Relaxed structures: R-3m MoB2(10-14) on P-421m BaTe3(100)

3 cells of MoB2(10-14) on 2 of BaTe3(100), with [20-2-1] along [010]; the film is strained by +2.4% and −1.9% in the plane and +0.0% along its normal. The learned potential PET-MAD placed the film on the substrate, for up to three pairs of terminations. DFT then relaxed up to 6 Å on each side of the interface, with the rest of the substrate held and the rest of the film rigid, and the same atoms of each slab alone.

The interface (60 B, 12 Ba, 30 Mo and 36 Te atoms), relaxed in r2SCAN+rVV10:
138
Lattice="0 7.9709 0 -8.8528 0 0 0 0 48" pbc="T T F"
Te -6.675 1.982 6.518
Te -2.248 1.982 6.518
Te -4.922 0.34 7.956
Te -0.496 0.34 7.956
Ba -8.849 3.974 8.518
Ba -4.423 3.974 8.518
Te -6.599 6.573 9.579
Te -2.173 6.573 9.579
Te -6.63 2.357 10.644
Te -2.204 2.357 10.644
Ba -4.426 0 12.194
Ba 0 0 12.194
Te -8.316 3.985 12.194
Te -3.889 3.985 12.194
Te -6.655 5.586 13.794
Te -2.229 5.586 13.794
Te -6.624 1.601 14.578
Te -2.197 1.601 14.578
Te -4.964 0 16.179
Te -0.537 0 16.179
Ba -4.426 3.985 16.179
Ba 0 3.985 16.179
Te -6.624 6.37 17.78
Te -2.197 6.37 17.78
Te -6.655 2.385 18.564
Te -2.229 2.385 18.564
Ba -4.426 0 20.165
Ba 0 0 20.165
Te -8.316 3.985 20.165
Te -3.889 3.985 20.165
Te -6.655 5.586 21.765
Te -2.229 5.586 21.765
Te -6.624 1.601 22.549
Te -2.197 1.601 22.549
Te -4.964 0 24.15
Te -0.537 0 24.15
Ba -4.426 3.985 24.15
Ba 0 3.985 24.15
Te -6.586 6.361 25.759
Te -2.153 6.387 25.83
Te -2.301 2.64 26.521
Te -6.759 2.981 26.78
Ba -4.624 0.549 27.694
Ba -0.001 0.523 27.704
Te -4.138 3.999 29.218
Te -0.643 3.972 29.21
Te -6.778 6.224 29.516
Te -2.354 7.081 29.851
B -6.804 4.79 31.306
B -6.803 1.243 31.354
B -3.832 1.195 31.389
B -0.921 1.195 31.39
Mo -8.289 2.944 31.446
Mo -5.319 2.944 31.449
Mo -2.376 2.997 31.365
B -3.873 4.757 31.404
B -0.883 4.753 31.414
B -8.274 0.715 31.963
B -5.331 0.715 31.963
B -2.376 0.851 32.177
Mo -6.802 6.901 32.235
Mo -3.817 6.939 32.242
Mo -0.931 6.935 32.247
B -8.26 5.026 32.275
B -5.345 5.024 32.277
B -2.379 5.02 32.288
B -8.275 3.668 33.569
B -5.332 3.667 33.569
B -2.377 3.675 33.566
Mo -6.804 1.812 33.693
Mo -3.872 1.831 33.666
Mo -0.882 1.833 33.666
B -8.278 7.939 33.652
B -5.328 7.938 33.651
B -2.377 7.943 33.704
Mo -8.274 5.709 34.548
Mo -5.332 5.71 34.548
Mo -2.376 5.683 34.535
B -6.803 7.575 34.481
B -3.86 7.569 34.485
B -0.893 7.571 34.487
B -6.803 3.838 34.643
B -3.852 3.85 34.633
B -0.903 3.85 34.633
B -6.803 2.488 35.892
B -3.854 2.495 35.89
B -0.9 2.494 35.89
Mo -8.275 0.645 35.964
Mo -5.331 0.645 35.962
Mo -2.377 0.622 35.964
B -6.803 6.739 36.023
B -3.853 6.727 36.022
B -0.901 6.727 36.023
B -8.278 6.374 36.828
B -5.328 6.374 36.828
B -2.377 6.374 36.828
Mo -6.803 4.493 36.878
Mo -3.852 4.493 36.878
Mo -0.901 4.493 36.878
B -8.279 2.643 36.955
B -5.328 2.643 36.955
B -2.377 2.643 36.955
B -8.28 1.257 38.209
B -5.329 1.257 38.209
B -2.378 1.257 38.209
Mo -6.803 7.389 38.285
Mo -3.852 7.389 38.285
Mo -0.901 7.389 38.285
B -8.28 5.509 38.368
B -5.329 5.509 38.368
B -2.378 5.509 38.368
Mo -8.278 3.291 39.192
Mo -5.327 3.291 39.192
Mo -2.377 3.291 39.192
B -6.804 5.137 39.178
B -3.853 5.137 39.178
B -0.902 5.137 39.178
B -6.805 1.461 39.255
B -3.854 1.461 39.255
B -0.903 1.461 39.255
Mo -8.278 6.192 40.55
Mo -5.327 6.192 40.55
Mo -2.376 6.192 40.55
B -6.806 0.011 40.661
B -3.855 0.011 40.661
B -0.904 0.011 40.661
B -6.804 4.449 40.904
B -3.853 4.449 40.904
B -0.902 4.449 40.904
B -8.281 0.469 41.307
B -5.33 0.469 41.307
B -2.379 0.469 41.307
Mo -6.804 2.191 41.371
Mo -3.853 2.191 41.371
Mo -0.902 2.191 41.371
B -8.278 3.925 41.487
B -5.327 3.925 41.487
B -2.376 3.925 41.487

The strained slab of R-3m MoB2(10-14) alone (60 B and 30 Mo atoms), relaxed in r2SCAN+rVV10:
90
Lattice="0 7.9709 0 -8.8528 0 0 0 0 24" pbc="T T F"
B -6.81 1.254 6.909
B -3.86 1.254 6.909
B -0.909 1.254 6.909
Mo -8.286 3.004 7.043
Mo -5.335 3.004 7.043
Mo -2.384 3.004 7.043
B -6.811 4.726 7.059
B -3.86 4.726 7.059
B -0.909 4.726 7.059
B -8.286 0.716 7.457
B -5.335 0.716 7.457
B -2.384 0.716 7.457
B -8.286 5.139 7.77
B -5.335 5.139 7.77
B -2.384 5.139 7.77
Mo -6.81 6.96 7.873
Mo -3.86 6.96 7.873
Mo -0.909 6.96 7.873
B -8.286 0.035 9.233
B -5.335 0.035 9.233
B -2.384 0.035 9.233
Mo -6.81 1.859 9.231
Mo -3.859 1.859 9.231
Mo -0.909 1.859 9.231
B -8.286 3.694 9.151
B -5.335 3.694 9.151
B -2.384 3.694 9.151
B -6.81 7.587 10.035
B -3.86 7.587 10.035
B -0.909 7.587 10.035
B -6.81 3.868 10.209
B -3.859 3.868 10.209
B -0.908 3.868 10.209
Mo -8.286 5.716 10.158
Mo -5.335 5.716 10.158
Mo -2.384 5.716 10.158
Mo -8.286 0.654 11.535
Mo -5.335 0.654 11.535
Mo -2.384 0.654 11.535
B -6.81 2.505 11.458
B -3.86 2.505 11.457
B -0.909 2.505 11.458
B -6.81 6.771 11.598
B -3.859 6.771 11.598
B -0.908 6.771 11.598
Mo -6.81 4.508 12.45
Mo -3.86 4.508 12.45
Mo -0.908 4.508 12.45
B -8.286 6.388 12.4
B -5.335 6.388 12.4
B -2.384 6.388 12.4
B -8.286 2.658 12.527
B -5.335 2.658 12.527
B -2.384 2.658 12.527
B -8.287 1.272 13.781
B -5.336 1.272 13.781
B -2.385 1.272 13.781
B -8.287 5.524 13.94
B -5.336 5.524 13.94
B -2.385 5.524 13.94
Mo -6.81 7.404 13.857
Mo -3.859 7.404 13.857
Mo -0.908 7.404 13.857
B -6.811 5.152 14.75
B -3.86 5.152 14.75
B -0.909 5.152 14.75
B -6.812 1.476 14.827
B -3.861 1.476 14.827
B -0.91 1.476 14.827
Mo -8.286 3.305 14.764
Mo -5.335 3.305 14.764
Mo -2.384 3.305 14.764
Mo -8.285 6.207 16.122
Mo -5.335 6.207 16.122
Mo -2.384 6.207 16.122
B -6.813 0.026 16.233
B -3.862 0.026 16.233
B -0.911 0.026 16.233
B -6.811 4.464 16.476
B -3.86 4.464 16.476
B -0.909 4.464 16.476
B -8.288 0.483 16.879
B -5.337 0.483 16.879
B -2.386 0.483 16.879
Mo -6.811 2.206 16.943
Mo -3.86 2.206 16.943
Mo -0.909 2.206 16.943
B -8.285 3.939 17.059
B -5.335 3.939 17.059
B -2.383 3.939 17.059
